Relaxed crystal structures

Co20Si3B6 (Fm-3m), relaxed in r2SCAN:
{"group": "Fm-3m", "cell": {"a": 10.325}, "sites": [["Co", "48h", 0, 0.17, 0.17], ["Co", "32f", 0.3787, 0.3787, 0.3787], ["Si", "4a", 0, 0, 0], ["Si", "8c", 0.25, 0.25, 0.25], ["B", "24e", 0.2806, 0, 0]]}
